Relaxed surfaces of FeCoSi2 (P21)

Miller indices refer to the conventional cell with roughly a = 4.4 Å, b = 4.4 Å, c = 4.4 Å, beta = 90.3°. A slab's termination, or an adsorbate's site, needn't be the most stable one. Unless it was free, the lattice is the bulk crystal's, which may come from another functional.

A (010) slab (4 Co, 4 Fe and 8 Si atoms, net moment 3.8 μB), relaxed in RPBE with the first 8 atoms held:
16
Lattice="4.4777 0 0 0.0215 4.4802 0 0 0 21.8513" pbc="T T F"
Si 1.743 0.434 5.905
Fe 4.011 4.093 5.951
Si 3.831 1.858 6.61
Co 1.666 2.715 6.827
Fe 0.628 0.506 8.058
Si 2.968 4.084 8.138
Si 0.714 2.662 8.958
Co 2.86 1.752 9.055
Fe 3.881 3.984 10.287
Si 1.549 0.418 10.401
Si 3.788 1.821 11.206
Co 1.609 2.752 11.229
Fe 0.641 0.431 12.526
Si 2.954 4.061 12.768
Co 2.847 1.812 13.316
Si 0.6 2.638 13.354

A (010) slab (4 Co, 4 Fe and 8 Si atoms, net moment 4 μB), relaxed in RPBE with the first 8 atoms held:
16
Lattice="4.4777 0 0 0.0215 4.4802 0 0 0 21.8513" pbc="T T F"
Co 2.863 1.804 6.008
Si 0.605 2.631 5.974
Si 2.97 4.06 6.569
Fe 0.647 0.434 6.827
Co 1.639 2.728 8.058
Si 3.785 1.818 8.155
Si 1.531 0.397 8.975
Fe 3.871 3.974 9.055
Co 2.864 1.751 10.298
Si 0.701 2.648 10.397
Si 2.907 4.067 11.173
Fe 0.604 0.483 11.292
Co 1.642 2.698 12.525
Si 3.806 1.844 12.735
Si 1.722 0.419 13.438
Fe 3.985 4.078 13.379

A (010) slab with H added as an adsorbate (8 Co, 8 Fe, 1 H and 16 Si atoms, net moment 7.2 μB), relaxed in RPBE with the first 16 atoms held:
33
Lattice="-4.4562 4.4802 0 -4.4991 -4.4802 0 0 0 21.8513" pbc="T T F"
Co -6.114 -2.676 6.008
Si -3.894 -1.849 5.974
Co -6.092 1.804 6.008
Si -3.873 2.631 5.974
Si -6.007 -0.42 6.569
Si -1.53 -0.42 6.569
Fe -8.308 0.434 6.827
Fe -3.83 0.434 6.827
Co -2.86 -1.752 8.058
Co -2.839 2.728 8.058
Si -5.192 -2.662 8.155
Si -5.17 1.818 8.155
Si -7.424 0.397 8.975
Si -2.946 0.397 8.975
Fe -5.106 -0.506 9.055
Fe -0.628 -0.506 9.055
Co -6.118 -2.739 10.291
Co -6.079 1.758 10.303
Si -3.781 -1.823 10.393
Si -3.78 2.653 10.398
Si -6.069 -0.415 11.158
Si -1.537 -0.405 11.226
Fe -8.318 0.508 11.264
Fe -3.871 0.48 11.299
Co -2.863 -1.793 12.529
Co -2.837 2.686 12.505
Si -5.186 -2.672 12.704
Si -5.154 1.849 12.749
Fe -5.026 -0.416 13.367
Si -7.302 0.387 13.414
Fe -0.589 -0.426 13.499
Si -2.794 0.407 13.452
H -8.501 0.28 14.626

A (010) slab with H added as an adsorbate (8 Co, 8 Fe, 1 H and 16 Si atoms, net moment 7.5 μB), relaxed in RPBE with the first 16 atoms held:
33
Lattice="-4.4562 4.4802 0 -4.4991 -4.4802 0 0 0 21.8513" pbc="T T F"
Si -7.212 0.434 5.905
Si -2.734 0.434 5.905
Fe -4.966 -0.387 5.951
Fe -0.488 -0.387 5.951
Si -5.146 -2.622 6.61
Si -5.124 1.858 6.61
Co -2.833 -1.765 6.827
Co -2.811 2.715 6.827
Si -6.009 -0.397 8.138
Si -1.531 -0.397 8.138
Fe -8.327 0.506 8.058
Fe -3.85 0.506 8.058
Si -3.785 -1.818 8.958
Si -3.764 2.662 8.958
Co -6.117 -2.728 9.055
Co -6.095 1.752 9.055
Fe -5.096 -0.5 10.29
Fe -0.61 -0.486 10.28
Si -7.397 0.411 10.401
Si -2.931 0.416 10.403
Si -5.188 -2.655 11.2
Si -5.17 1.833 11.201
Co -2.87 2.733 11.235
Co -2.873 -1.726 11.265
Fe -8.319 0.446 12.513
Fe -3.872 0.451 12.533
Si -6.038 -0.412 12.743
Si -1.527 -0.401 12.728
Co -6.118 -2.657 13.35
Si -3.881 -1.831 13.393
Co -6.089 1.826 13.441
Si -3.851 2.65 13.387
H -2.633 -2.004 14.57

A (010) slab with H added as an adsorbate (8 Co, 8 Fe, 1 H and 16 Si atoms, net moment 7.5 μB), relaxed in RPBE with the first 16 atoms held:
33
Lattice="-4.4562 4.4802 0 -4.4991 -4.4802 0 0 0 21.8513" pbc="T T F"
Co -6.114 -2.676 6.008
Si -3.894 -1.849 5.974
Co -6.092 1.804 6.008
Si -3.873 2.631 5.974
Si -6.007 -0.42 6.569
Si -1.53 -0.42 6.569
Fe -8.308 0.434 6.827
Fe -3.83 0.434 6.827
Co -2.86 -1.752 8.058
Co -2.839 2.728 8.058
Si -5.192 -2.662 8.155
Si -5.17 1.818 8.155
Si -7.424 0.397 8.975
Si -2.946 0.397 8.975
Fe -5.106 -0.506 9.055
Fe -0.628 -0.506 9.055
Co -6.117 -2.736 10.291
Co -6.09 1.748 10.299
Si -3.792 -1.831 10.387
Si -3.776 2.65 10.407
Si -6.075 -0.421 11.174
Si -1.57 -0.406 11.198
Fe -8.338 0.485 11.275
Fe -3.882 0.486 11.294
Co -2.861 -1.775 12.506
Co -2.822 2.673 12.546
Si -5.131 -2.632 12.714
Si -5.162 1.854 12.745
Fe -4.963 -0.398 13.392
Fe -0.529 -0.397 13.441
Si -7.266 0.415 13.434
Si -2.741 0.415 13.445
H -1.44 0.186 14.656

A (010) slab with Cl added as an adsorbate (1 Cl, 8 Co, 8 Fe and 16 Si atoms, net moment 7.5 μB), relaxed in RPBE with the first 16 atoms held:
33
Lattice="-4.4562 4.4802 0 -4.4991 -4.4802 0 0 0 21.8513" pbc="T T F"
Co -6.114 -2.676 6.008
Si -3.894 -1.849 5.974
Co -6.092 1.804 6.008
Si -3.873 2.631 5.974
Si -6.007 -0.42 6.569
Si -1.53 -0.42 6.569
Fe -8.308 0.434 6.827
Fe -3.83 0.434 6.827
Co -2.86 -1.752 8.058
Co -2.839 2.728 8.058
Si -5.192 -2.662 8.155
Si -5.17 1.818 8.155
Si -7.424 0.397 8.975
Si -2.946 0.397 8.975
Fe -5.106 -0.506 9.055
Fe -0.628 -0.506 9.055
Co -6.113 -2.735 10.296
Co -6.087 1.753 10.303
Si -3.788 -1.833 10.394
Si -3.776 2.657 10.401
Si -6.067 -0.421 11.158
Si -1.537 -0.405 11.207
Fe -8.343 0.498 11.293
Fe -3.873 0.488 11.276
Co -2.839 -1.762 12.521
Co -2.812 2.684 12.527
Si -5.137 -2.663 12.755
Si -5.117 1.878 12.766
Fe -4.986 -0.409 13.363
Si -7.225 0.445 13.352
Si -2.798 0.446 13.392
Fe -0.489 -0.403 13.69
Cl -0.532 -0.385 15.837
